Relaxed surfaces of MgSnP2 (P-4m2)

Miller indices refer to the conventional cell with roughly a = 4.1 Å, c = 5.8 Å. A slab's termination, or an adsorbate's site, needn't be the most stable one. Unless it was free, the lattice is the bulk crystal's, which may come from another functional.

A (102) slab (12 Mg, 24 P and 12 Sn atoms), relaxed in r2SCAN with the first 16 atoms held:
48
Lattice="8.1673 0 0 0 10.1186 0 0 0 27.593" pbc="T T F"
P 2.042 4.403 11.981
P 6.125 4.403 11.981
Sn 2.042 6.938 11.988
Sn 6.125 6.938 11.988
Mg 0 0.23 13.194
Mg 4.084 0.23 13.194
P 0 7.824 13.201
P 4.084 7.824 13.201
P 2.042 1.107 14.392
P 6.125 1.107 14.392
Sn 2.042 3.641 14.399
Sn 6.125 3.641 14.399
P 0 4.528 15.612
P 4.084 4.528 15.612
Mg 0 7.053 15.605
Mg 4.084 7.053 15.605
Sn 6.003 3.293 6.663
P 5.109 0.706 7.165
P 2.921 0.77 7.187
Sn 2.176 3.29 7.41
P 8.082 4.107 8.204
P 4.243 4.402 8.248
Mg 8.137 6.553 8.736
Mg 4.082 6.809 8.669
Sn 5.966 0.214 9.546
Sn 2.099 0.183 9.591
P 1.996 7.747 9.558
P 6.142 7.775 9.576
P 8.122 1.011 10.677
Mg 8.165 3.543 10.739
Mg 4.093 3.624 10.716
P 4.04 1.088 10.893
Sn 2.034 0.339 16.758
Sn 6.128 0.339 16.758
P 2.041 7.924 16.951
P 6.125 7.924 16.95
P 4.081 0.986 18.121
P 8.165 0.985 18.134
Mg -0.001 3.571 18.068
Mg 4.082 3.571 18.067
Mg -0.001 8.549 18.547
Mg 4.082 8.552 18.545
P 2.041 3.906 19.538
P 6.124 3.906 19.536
Sn 2.042 6.201 20.151
Sn 6.125 6.2 20.151
P 0 7.517 20.841
P 4.083 7.518 20.839

A (112) slab (7 Mg, 14 P and 7 Sn atoms), relaxed in r2SCAN:
28
Lattice="5.7752 0 0 0 8.3087 0 0 0 26.788" pbc="T T F"
P 1.473 4.238 6.908
P 1.277 0.177 7.035
Mg 2.612 6.384 7.483
Sn 2.557 2.233 7.648
Mg 0.125 4.314 9.077
Sn 0.051 0.122 9.247
P 4.394 6.358 9.22
P 4.436 2.245 9.293
P 1.527 0.21 11.321
P 1.469 4.366 11.272
Sn 2.955 6.42 11.322
Mg 2.946 2.314 11.356
Mg 0.083 0.28 13.394
P 4.407 2.354 13.399
Sn 0.075 4.435 13.394
P 4.407 6.515 13.389
Mg 2.946 6.555 15.432
P 1.527 0.351 15.467
Sn 2.955 2.449 15.466
P 1.469 4.503 15.516
Sn 0.051 0.438 17.541
P 4.436 6.624 17.494
P 4.394 2.511 17.568
Mg 0.125 4.555 17.711
Sn 2.557 6.636 19.14
Mg 2.612 2.486 19.305
P 1.277 0.384 19.753
P 1.473 4.631 19.88

A (100) slab (8 Mg, 16 P and 8 Sn atoms), relaxed in r2SCAN:
32
Lattice="5.9734 0 0 0 8.1673 0 0 0 30.6546" pbc="T T F"
Sn 3.323 6.804 7.503
P 3.402 1.1 7.832
P 1.728 1.704 9.147
Mg 5.778 0.028 9.215
P 1.427 6.162 9.158
Mg 0.444 3.881 9.264
P 4.523 3.946 11.025
Sn 2.977 6.029 11.191
Sn 3.018 1.878 11.315
P 4.527 8.027 11.367
Mg 5.946 3.968 13.166
P 1.501 1.944 13.329
P 1.533 5.962 13.267
Mg 0.082 8.022 13.361
Sn 3.027 1.913 15.348
P 4.532 3.954 15.266
Sn 3.027 5.996 15.307
P 4.532 8.038 15.389
Mg 0.082 3.939 17.293
P 1.501 6.028 17.326
P 1.533 1.879 17.388
Mg 5.946 8.052 17.489
P 4.527 3.943 19.288
Sn 3.018 5.962 19.34
Sn 2.977 1.946 19.463
P 4.523 8.03 19.63
Mg 5.778 4.112 21.44
Mg 0.444 7.965 21.391
P 1.427 2.079 21.497
P 1.728 5.787 21.507
P 3.402 5.184 22.823
Sn 3.323 2.72 23.152

A (210) slab (14 Mg, 28 P and 14 Sn atoms), relaxed in r2SCAN:
56
Lattice="9.1313 0 0 0 11.9468 0 0 0 27.1039" pbc="T T F"
P 6.2 11.175 7.346
Sn 1.193 8.274 7.698
P 7.582 0.834 7.855
P 8.021 7.513 7.925
Mg 3.957 11.644 8.339
Mg 3.25 6.282 8.394
P 1.81 4.362 8.697
P 1.838 10.444 8.93
Sn 6.616 9.271 9.043
Sn 6.487 2.409 9.424
Mg 0.026 5.868 9.69
Mg 0.006 0.035 9.793
P 4.682 7.707 9.824
P 4.285 1.502 10.017
P 7.282 4.424 10.732
Sn 2.583 3.249 10.751
Sn 2.753 9.024 10.86
P 7.445 10.568 11.01
P 0.872 1.574 11.635
Mg 5.477 6.026 11.61
P 0.911 7.434 11.658
Mg 5.473 0.006 11.781
P 3.649 4.57 12.61
Sn 8.193 2.997 12.653
Sn 8.296 8.962 12.71
P 3.626 10.516 12.696
Mg 1.774 0.112 13.52
P 6.408 7.47 13.504
P 6.375 1.497 13.6
Mg 1.878 6.085 13.583
Sn 4.488 2.988 14.394
P 0.026 4.543 14.408
Sn 4.591 8.971 14.451
P 0.004 10.543 14.494
Mg 7.311 5.979 15.323
P 2.742 1.461 15.446
Mg 7.307 0.053 15.494
P 2.781 7.547 15.469
P 5.339 4.595 16.094
Sn 0.9 3.05 16.244
Sn 1.07 9.222 16.353
P 5.502 10.397 16.372
P 8.499 7.475 17.087
P 8.102 1.734 17.28
Mg 3.647 6.008 17.31
Mg 3.626 11.841 17.414
Sn 6.297 8.382 17.68
Sn 6.168 3.298 18.061
P 1.814 4.47 18.174
P 1.843 10.336 18.407
Mg 0.402 0.309 18.709
Mg 8.827 5.671 18.765
P 4.763 1.539 19.179
P 5.202 6.808 19.249
Sn 2.46 2.3 19.406
P 6.584 5.202 19.757

A (211) slab (7 Mg, 14 P and 7 Sn atoms), relaxed in r2SCAN with the first 12 atoms held:
28
Lattice="7.2359 0 0 -2.6265 7.8826 0 0 0 25.238" pbc="T T F"
P -1.226 3.89 10.658
P -2.553 7.84 10.653
Sn 3.618 3.173 11.092
Mg 2.305 7.115 11.092
P 3.706 1.007 12.404
P 2.378 4.956 12.399
Sn 1.313 0.29 12.839
Mg 0 4.231 12.839
P 0.073 2.073 14.146
P -1.226 6.006 14.151
Mg 4.931 1.348 14.585
Sn 3.618 5.289 14.585
P 6.411 0.782 7.133
P 4.509 6.607 7.05
Mg 2.705 5.073 7.816
Sn 4.122 0.844 8.1
P 2.558 2.741 8.76
P 0.956 6.474 8.914
Mg 0.081 2.049 9.282
Sn -1.511 6.069 9.316
P 3.607 3.102 15.86
P 2.424 7.085 15.879
Sn 1.168 2.468 16.429
Mg 0.075 6.257 16.478
Mg 5.039 3.915 17.707
Sn 4.239 6.748 17.702
P 1.528 0.38 17.78
P 0.193 4.177 17.902

A (110) slab (10 Mg, 20 P and 10 Sn atoms), relaxed in r2SCAN with the first 20 atoms held:
40
Lattice="5.9734 0 0 0 11.5503 0 0 0 28.7579" pbc="T T F"
Mg 0 0 11.491
Sn 2.987 2.888 11.491
Mg 0 5.775 11.491
Sn 2.987 8.663 11.491
P 4.489 1.444 12.935
P 1.485 4.331 12.935
P 4.489 7.219 12.935
P 1.485 10.107 12.935
Sn 2.987 0 14.379
Mg 0 2.888 14.379
Sn 2.987 5.775 14.379
Mg 0 8.663 14.379
P 1.485 1.444 15.823
P 4.489 4.331 15.823
P 1.485 7.219 15.823
P 4.489 10.107 15.823
Mg 0 0 17.267
Sn 2.987 2.888 17.267
Mg 0 5.775 17.267
Sn 2.987 8.663 17.267
P 3.065 7.392 7.024
P 1.563 8.591 8.169
Mg 5.028 8.292 8.309
Sn 2.827 11.139 8.396
Sn 2.48 5.446 8.608
Mg 0.461 3.323 8.966
P 1.542 1.37 9.996
P 4.422 4.383 9.971
P 1.416 7.373 10.026
P 4.48 10.031 10.027
P 4.427 1.526 18.734
P 1.585 10.082 18.714
P 1.524 4.331 18.781
P 4.451 7.252 18.815
Sn 3.665 5.135 19.984
Mg 5.719 9.076 20.035
Mg 0.293 2.534 20.082
Sn 2.999 0.016 20.272
P 0.848 0.709 21.707
P 5.141 10.854 21.698
